Relaxed crystal structures

AgSb2Se3Cl (P21/m), relaxed in r2SCAN+rVV10:
{"group": "P2_1/m", "cell": {"a": 7.982, "b": 4.019, "c": 11.04, "beta": 103.05}, "sites": [["Ag", "2e", 0.0536, 0.25, 0.4138], ["Sb", "2e", 0.1912, 0.25, 0.9429], ["Sb", "2e", 0.5474, 0.25, 0.3483], ["Se", "2e", 0.0395, 0.25, 0.1462], ["Se", "2e", 0.2014, 0.25, 0.6652], ["Se", "2e", 0.6814, 0.25, 0.5879], ["Cl", "2e", 0.608, 0.25, 0.9023]]}

AgSb2Se3Br (C2/m), relaxed in r2SCAN+rVV10:
{"group": "C2/m", "cell": {"a": 20.405, "b": 3.99, "c": 9.968, "beta": 104.29}, "sites": [["Ag", "4i", 0.9321, 0, 0.5355], ["Sb", "4i", 0.3499, 0, 0.0325], ["Sb", "4i", 0.7902, 0, 0.6802], ["Se", "4i", 0.2343, 0, 0.8359], ["Se", "4i", 0.903, 0, 0.9002], ["Se", "4i", 0.3426, 0, 0.5376], ["Br", "4i", 0.9507, 0, 0.2779]]}

AgSb2Se3Br (P21/m), relaxed in r2SCAN+rVV10:
{"group": "P2_1/m", "cell": {"a": 9.587, "b": 4.006, "c": 9.88, "beta": 102.58}, "sites": [["Ag", "2e", 0.4081, 0.25, 0.5768], ["Sb", "2e", 0.2147, 0.75, 0.0208], ["Sb", "2e", 0.077, 0.25, 0.6713], ["Se", "2e", 0.0315, 0.25, 0.1632], ["Se", "2e", 0.3288, 0.25, 0.8898], ["Se", "2e", 0.1924, 0.75, 0.5271], ["Br", "2e", 0.4134, 0.25, 0.2944]]}

AgSb2S3Cl (P21/m), relaxed in r2SCAN+rVV10:
{"group": "P2_1/m", "cell": {"a": 7.821, "b": 3.918, "c": 10.958, "beta": 99.4}, "sites": [["Ag", "2e", 0.442, 0.25, 0.6438], ["Sb", "2e", 0.2236, 0.75, -0.0101], ["Sb", "2e", -0.0036, 0.25, 0.6663], ["S", "2e", 0.0684, 0.25, 0.1281], ["S", "2e", 0.2924, 0.25, 0.8398], ["S", "2e", 0.1619, 0.75, 0.5852], ["Cl", "2e", 0.3471, 0.25, 0.3811]]}

AgSb2Se3Cl (P21/m), relaxed in r2SCAN+rVV10:
{"group": "P2_1/m", "cell": {"a": 8.039, "b": 4.033, "c": 11.393, "beta": 100.01}, "sites": [["Ag", "2e", 0.4434, 0.25, 0.6205], ["Sb", "2e", 0.2296, 0.75, 0.9941], ["Sb", "2e", 1.0176, 0.25, 0.674], ["Se", "2e", 0.0666, 0.25, 0.1349], ["Se", "2e", 0.3169, 0.25, 0.8457], ["Se", "2e", 0.1801, 0.75, 0.5801], ["Cl", "2e", 0.3496, 0.25, 0.3702]]}

AgBi2S3Br (P21/m), relaxed in r2SCAN+rVV10:
{"group": "P2_1/m", "cell": {"a": 9.376, "b": 3.959, "c": 9.819, "beta": 103.48}, "sites": [["Ag", "2e", 0.3876, 0.25, 0.5716], ["Bi", "2e", 0.2253, 0.75, 0.0394], ["Bi", "2e", 0.0718, 0.25, 0.6803], ["S", "2e", 0.0278, 0.25, 0.1528], ["S", "2e", 0.3234, 0.25, 0.8994], ["S", "2e", 0.1885, 0.75, 0.5392], ["Br", "2e", 0.4157, 0.25, 0.2951]]}

AgSb2Se3Br (P21/m), relaxed in r2SCAN:
{"group": "P2_1/m", "cell": {"a": 7.204, "b": 4.028, "c": 13.987, "beta": 100.95}, "sites": [["Ag", "2e", 0.2607, 0.25, 0.4813], ["Sb", "2e", 0.77, 0.25, 0.0255], ["Sb", "2e", 1.005, 0.75, 0.2719], ["Se", "2e", 0.12, 0.25, 0.1136], ["Se", "2e", 0.6697, 0.75, 0.1476], ["Se", "2e", 0.9097, 0.25, 0.3833], ["Br", "2e", 0.4317, 0.75, 0.3762]]}

AgSb2S3Br (P21/m), relaxed in r2SCAN:
{"group": "P2_1/m", "cell": {"a": 7.124, "b": 3.867, "c": 13.637, "beta": 99.51}, "sites": [["Ag", "2e", 0.2547, 0.25, 0.483], ["Sb", "2e", 0.7717, 0.25, 0.0289], ["Sb", "2e", 0.019, 0.75, 0.271], ["S", "2e", 0.1078, 0.25, 0.104], ["S", "2e", 0.6985, 0.75, 0.1524], ["S", "2e", 0.9255, 0.25, 0.3782], ["Br", "2e", 0.4448, 0.75, 0.3725]]}

AgSb2Se3I (P21/m), relaxed in r2SCAN:
{"group": "P2_1/m", "cell": {"a": 10.165, "b": 4.06, "c": 10.181, "beta": 101.67}, "sites": [["Ag", "2e", 0.3999, 0.25, 0.5692], ["Sb", "2e", 0.1905, 0.75, 1.0154], ["Sb", "2e", 0.077, 0.25, 0.6725], ["Se", "2e", 0.0364, 0.25, 0.1612], ["Se", "2e", 0.2973, 0.25, 0.8833], ["Se", "2e", 0.1854, 0.75, 0.5407], ["I", "2e", 0.4167, 0.25, 0.2902]]}

AgSb2Se3Br (P21/m), relaxed in r2SCAN:
{"group": "P2_1/m", "cell": {"a": 8.399, "b": 4.04, "c": 12.269, "beta": 102.5}, "sites": [["Ag", "2e", 0.3383, 0.75, 0.4145], ["Sb", "2e", 0.1128, 0.25, 0.1306], ["Sb", "2e", 0.5655, 0.75, 0.1503], ["Se", "2e", 0.6898, 0.25, 0.0163], ["Se", "2e", 0.0336, 0.75, 0.2522], ["Se", "2e", 0.4068, 0.25, 0.2536], ["Br", "2e", 0.2985, 0.25, 0.5543]]}

AgSb2S3Br (P21/m), relaxed in r2SCAN+rVV10:
{"group": "P2_1/m", "cell": {"a": 8.248, "b": 3.87, "c": 10.876, "beta": 97.17}, "sites": [["Ag", "2e", 0.4161, 0.25, 0.5884], ["Sb", "2e", 0.2199, 0.75, -0.0071], ["Sb", "2e", 0.0242, 0.25, 0.6793], ["S", "2e", 0.0506, 0.25, 0.127], ["S", "2e", 0.2921, 0.25, 0.8422], ["S", "2e", 0.1682, 0.75, 0.5774], ["Br", "2e", 0.3594, 0.25, 0.3301]]}

AgSb2Se3Cl (C2/m), relaxed in r2SCAN+rVV10:
{"group": "C2/m", "cell": {"a": 16.115, "b": 4.012, "c": 11.606, "beta": 97.39}, "sites": [["Ag", "4i", 0.0037, 0, 0.3719], ["Sb", "4i", 0.1351, 0, 0.0028], ["Sb", "4i", 0.275, 0, 0.687], ["Se", "4i", 0.2786, 0, 0.1284], ["Se", "4i", 0.4132, 0, 0.8475], ["Se", "4i", 0.1598, 0, 0.4275], ["Cl", "4i", 0.4092, 0, 0.3524]]}

AgSb2Se3Cl (C2/m), relaxed in r2SCAN+rVV10:
{"group": "C2/m", "cell": {"a": 13.623, "b": 4.032, "c": 14.439, "beta": 112.91}, "sites": [["Ag", "2a", 0, 0, 0], ["Ag", "2d", 0, 0.5, 0.5], ["Sb", "4i", 0.3243, 0, 0.1318], ["Sb", "4i", 0.7156, 0, 0.3648], ["Se", "4i", 0.3214, 0, 0.9183], ["Se", "4i", 0.3395, 0, 0.3251], ["Se", "4i", 0.1274, 0, 0.457], ["Cl", "4i", 0.0016, 0, 0.1755]]}

AgSb2Se3Cl (P-1), relaxed in r2SCAN+rVV10:
{"group": "P-1", "cell": {"a": 7.983, "b": 8.05, "c": 11.052, "alpha": 89.96, "beta": 103, "gamma": 89.99}, "sites": [["Ag", "2i", 0.0538, 0.1268, 0.4159], ["Ag", "2i", 0.0535, 0.6237, 0.4112], ["Sb", "2i", 0.1986, 0.1273, 0.9518], ["Sb", "2i", 0.1836, 0.6244, 0.9344], ["Sb", "2i", 0.5503, 0.1233, 0.3485], ["Sb", "2i", 0.5452, 0.6273, 0.3491], ["Se", "2i", 0.0398, 0.1254, 0.147], ["Se", "2i", 0.0395, 0.6244, 0.1456], ["Se", "2i", 0.2028, 0.1231, 0.6637], ["Se", "2i", 0.1993, 0.627, 0.6656], ["Se", "2i", 0.6812, 0.1268, 0.5887], ["Se", "2i", 0.6816, 0.6228, 0.5873], ["Cl", "2i", 0.6089, 0.1158, 0.8997], ["Cl", "2i", 0.6058, 0.6345, 0.9046]]}

AgSb2Se3Cl (P21/m), relaxed in r2SCAN+rVV10:
{"group": "P2_1/m", "cell": {"a": 9.36, "b": 4, "c": 9.77, "beta": 102.97}, "sites": [["Ag", "2e", 0.4204, 0.25, 0.5867], ["Sb", "2e", 0.222, 0.75, 0.0266], ["Sb", "2e", 0.0805, 0.25, 0.6713], ["Se", "2e", 0.03, 0.25, 0.162], ["Se", "2e", 0.3379, 0.25, 0.8932], ["Se", "2e", 0.1987, 0.75, 0.5263], ["Cl", "2e", 0.4099, 0.25, 0.3013]]}
